Relaxed structures: P63mc AlN(10-10) on R-3c TeO3(10-11)

3 cells of AlN(10-10) on 2 of TeO3(10-11), with [0001] along [1-210]; the film is strained by −1.8% and −1.8% in the plane and +1.1% along its normal. The learned potential PET-MAD placed the film on the substrate, for up to three pairs of terminations. DFT then relaxed up to 6 Å on each side of the interface, with the rest of the substrate held and the rest of the film rigid, and the same atoms of each slab alone.

The interface (42 Al, 42 N, 54 O and 18 Te atoms), relaxed in r2SCAN+rVV10:
156
Lattice="4.883 0 0 0 9.1396 0 0 0 50.4" pbc="T T F"
O 1.044 1.885 6.739
O 0.32 8.348 6.656
O 4.719 7.188 7.014
Te 0.057 0.927 7.906
Te 2.387 5.603 7.937
O 3.227 0.047 8.301
O 0.836 4.578 8.25
O 4.15 2.493 8.802
O 1.747 7.114 8.856
O 3.327 4.989 9.453
O 0.884 0.401 9.551
Te 0.007 3.897 9.914
Te 2.482 8.538 9.977
O 1.593 2.907 10.314
O 4.045 7.499 10.32
O 3.231 0.86 10.933
O 0.738 5.399 10.87
O 4.038 3.315 11.512
O 1.602 7.869 11.533
Te 2.45 2.299 11.966
Te 0.011 6.849 11.956
O 0.878 1.294 12.353
O 3.315 5.853 12.356
O 1.755 3.758 12.966
O 4.196 8.328 12.966
O 3.319 1.656 13.532
O 0.877 6.226 13.532
Te 0 0.656 13.972
Te 2.442 5.226 13.972
O 4.005 4.227 14.412
O 1.564 8.796 14.412
O 0.686 2.125 14.977
O 3.128 6.695 14.977
O 4.005 0.024 15.543
O 1.564 4.593 15.543
Te 0 3.594 15.983
Te 2.442 8.164 15.983
O 3.319 2.594 16.423
O 0.877 7.164 16.423
O 1.755 0.492 16.989
O 4.196 5.062 16.989
O 0.877 2.961 17.554
O 3.319 7.53 17.554
Te 2.442 1.961 17.994
Te 0 6.531 17.994
O 4.005 0.961 18.435
O 1.564 5.531 18.435
O 3.128 3.429 19
O 0.686 7.999 19
O 1.581 1.34 19.585
O 3.972 5.911 19.583
Te 0.021 0.35 19.999
Te 2.414 4.87 20.054
O 3.298 8.508 20.363
O 0.83 3.891 20.49
O 4.175 1.751 21.037
O 1.683 6.363 21.072
O 3.259 4.188 21.613
O 0.85 8.783 21.616
Te 2.511 7.876 21.925
Te 0.001 3.213 22.113
O 1.544 2.143 22.477
O 3.895 6.859 22.561
O 0.404 4.709 23.163
O 2.952 9.095 23.305
O 3.998 2.39 23.606
Te 2.347 1.637 24.186
Te 3.975 5.719 24.41
O 1.759 3.261 24.847
O 0.721 6.568 24.833
O 0.889 0.675 24.854
O 4.287 4.053 25.672
N 3.131 0.943 26.349
N 3.213 6.86 26.434
Al 1.265 3.842 26.464
Al 1.351 6.867 26.488
Al 1.256 0.805 26.585
N 3.257 3.978 26.79
Al 3.745 8.455 27.226
N 0.739 8.399 27.404
N 0.751 2.337 27.483
Al 3.771 2.337 27.462
N 0.817 5.399 27.498
Al 3.829 5.519 27.583
N 3.209 8.482 29.121
N 3.198 2.363 29.247
Al 1.32 8.453 29.206
Al 1.324 2.367 29.26
Al 1.354 5.42 29.273
N 3.219 5.448 29.322
Al 3.764 0.833 30.141
N 0.763 0.829 30.164
N 0.772 3.891 30.181
Al 3.78 3.893 30.172
N 0.77 6.957 30.173
Al 3.775 6.99 30.163
Al 1.332 0.854 31.962
N 3.21 0.853 31.955
Al 1.332 3.9 31.962
N 3.21 3.9 31.955
Al 1.332 6.947 31.962
N 3.21 6.947 31.955
N 0.769 2.377 32.887
Al 3.774 2.377 32.88
N 0.769 5.424 32.887
Al 3.774 5.423 32.88
N 0.769 8.47 32.887
Al 3.774 8.47 32.88
Al 1.332 2.377 34.679
N 3.21 2.377 34.672
Al 1.332 5.424 34.679
N 3.21 5.423 34.672
Al 1.332 8.47 34.679
N 3.21 8.47 34.672
N 0.769 0.854 35.604
Al 3.774 0.854 35.597
N 0.769 3.901 35.604
Al 3.774 3.9 35.597
N 0.769 6.947 35.604
Al 3.774 6.947 35.597
Al 1.332 0.854 37.397
N 3.21 0.853 37.389
Al 1.332 3.9 37.397
N 3.21 3.9 37.389
Al 1.332 6.947 37.397
N 3.21 6.947 37.389
N 0.769 2.377 38.321
Al 3.774 2.377 38.314
N 0.769 5.424 38.321
Al 3.774 5.423 38.314
N 0.769 8.47 38.321
Al 3.774 8.47 38.314
Al 1.322 2.376 40.12
N 3.204 2.376 40.105
Al 1.322 5.423 40.12
N 3.204 5.423 40.105
Al 1.322 8.469 40.12
N 3.204 8.469 40.105
N 0.77 0.853 41.036
Al 3.787 0.853 40.988
N 0.77 3.9 41.036
Al 3.787 3.899 40.988
N 0.77 6.946 41.036
Al 3.787 6.946 40.988
N 3.186 0.852 42.822
N 3.186 3.899 42.822
N 3.186 6.945 42.822
Al 1.309 0.852 42.904
Al 1.309 3.899 42.904
Al 1.309 6.946 42.904
Al 3.897 2.376 43.509
Al 3.897 5.423 43.509
Al 3.897 8.469 43.509
N 0.757 2.375 43.724
N 0.757 5.422 43.724
N 0.757 8.468 43.724

The slab of R-3c TeO3(10-11) alone (54 O and 18 Te atoms), relaxed in r2SCAN+rVV10:
72
Lattice="4.883 0 0 0 9.1396 0 0 0 32" pbc="T T F"
O 1.044 1.885 6.647
O 0.32 8.348 6.563
O 4.719 7.188 6.921
Te 0.057 0.927 7.813
Te 2.387 5.603 7.845
O 3.227 0.047 8.208
O 0.836 4.578 8.157
O 4.15 2.493 8.709
O 1.747 7.114 8.763
O 3.327 4.989 9.36
O 0.884 0.401 9.459
Te 0.007 3.897 9.822
Te 2.482 8.538 9.884
O 1.593 2.907 10.222
O 4.045 7.499 10.227
O 3.231 0.86 10.84
O 0.738 5.399 10.777
O 4.038 3.315 11.42
O 1.602 7.869 11.44
Te 2.45 2.299 11.873
Te 0.011 6.849 11.864
O 0.878 1.294 12.26
O 3.315 5.853 12.263
O 1.755 3.758 12.873
O 4.196 8.328 12.873
O 3.319 1.656 13.439
O 0.877 6.226 13.439
Te 0 0.656 13.879
Te 2.442 5.226 13.879
O 4.005 4.227 14.319
O 1.564 8.796 14.319
O 0.686 2.125 14.885
O 3.128 6.695 14.885
O 4.005 0.024 15.45
O 1.564 4.593 15.45
Te 0 3.594 15.89
Te 2.442 8.164 15.89
O 3.319 2.594 16.331
O 0.877 7.164 16.331
O 1.755 0.492 16.896
O 4.196 5.062 16.896
O 0.877 2.961 17.462
O 3.319 7.53 17.462
Te 2.442 1.961 17.902
Te 0 6.531 17.902
O 4.005 0.961 18.342
O 1.564 5.531 18.342
O 3.128 3.429 18.907
O 0.686 7.999 18.907
O 1.554 1.338 19.477
O 4.012 5.899 19.487
Te 2.439 4.909 19.904
Te 4.882 0.313 19.952
O 0.869 3.889 20.321
O 3.321 8.469 20.443
O 1.717 6.338 20.911
O 4.182 1.812 20.981
O 3.281 4.265 21.51
O 0.936 8.88 21.509
Te 4.882 3.329 21.902
Te 2.433 7.733 22.023
O 1.59 2.249 22.297
O 4.017 6.772 22.43
O 0.691 4.66 23.026
O 3.355 0.1 23.084
O 4.112 2.619 23.576
O 1.546 7.345 23.558
Te 2.541 1.616 23.727
Te 4.552 5.967 24.154
O 3.115 4.965 24.55
O 1.316 0.876 24.997
O 2.029 2.276 25.422

The strained slab of P63mc AlN(10-10) alone (42 Al and 42 N atoms), relaxed in r2SCAN+rVV10:
84
Lattice="4.883 0 0 0 9.1396 0 0 0 30.24" pbc="T T F"
N 3.217 0.86 6.521
N 3.217 3.907 6.521
N 3.217 6.953 6.521
Al 1.475 0.86 6.741
Al 1.475 3.907 6.741
Al 1.475 6.953 6.741
Al 3.769 2.383 7.341
Al 3.769 5.43 7.341
Al 3.769 8.476 7.341
N 0.763 2.383 7.434
N 0.763 5.43 7.434
N 0.762 8.476 7.434
N 3.231 2.384 9.213
N 3.231 5.43 9.213
N 3.231 8.477 9.213
Al 1.363 2.384 9.261
Al 1.363 5.43 9.261
Al 1.363 8.477 9.261
Al 3.783 0.861 10.13
Al 3.783 3.907 10.13
Al 3.783 6.954 10.13
N 0.784 0.861 10.153
N 0.784 3.907 10.153
N 0.784 6.954 10.153
Al 1.352 0.861 11.944
N 3.231 0.861 11.936
Al 1.352 3.908 11.944
N 3.231 3.908 11.936
Al 1.352 6.954 11.944
N 3.231 6.954 11.936
N 0.79 2.385 12.869
Al 3.794 2.384 12.861
N 0.79 5.431 12.869
Al 3.794 5.431 12.861
N 0.79 8.478 12.869
Al 3.794 8.477 12.861
Al 1.352 2.384 14.661
N 3.231 2.384 14.653
Al 1.352 5.431 14.661
N 3.231 5.431 14.653
Al 1.352 8.477 14.661
N 3.231 8.477 14.653
N 0.79 0.861 15.586
Al 3.794 0.861 15.578
N 0.79 3.908 15.586
Al 3.794 3.908 15.578
N 0.79 6.954 15.586
Al 3.794 6.954 15.578
Al 1.352 0.861 17.378
N 3.231 0.861 17.37
Al 1.352 3.908 17.378
N 3.231 3.908 17.37
Al 1.352 6.954 17.378
N 3.231 6.954 17.37
N 0.79 2.385 18.303
Al 3.794 2.384 18.295
N 0.79 5.431 18.303
Al 3.794 5.431 18.295
N 0.79 8.478 18.303
Al 3.794 8.477 18.295
Al 1.342 2.384 20.102
N 3.224 2.384 20.087
Al 1.342 5.43 20.102
N 3.224 5.43 20.087
Al 1.342 8.477 20.102
N 3.224 8.477 20.087
N 0.791 0.861 21.018
Al 3.807 0.86 20.97
N 0.791 3.907 21.018
Al 3.807 3.907 20.97
N 0.791 6.954 21.018
Al 3.807 6.953 20.97
N 3.206 0.86 22.804
N 3.206 3.906 22.804
N 3.206 6.953 22.804
Al 1.33 0.86 22.886
Al 1.33 3.906 22.886
Al 1.33 6.953 22.886
Al 3.917 2.384 23.491
Al 3.917 5.43 23.491
Al 3.917 8.477 23.491
N 0.777 2.383 23.706
N 0.777 5.429 23.706
N 0.777 8.476 23.706
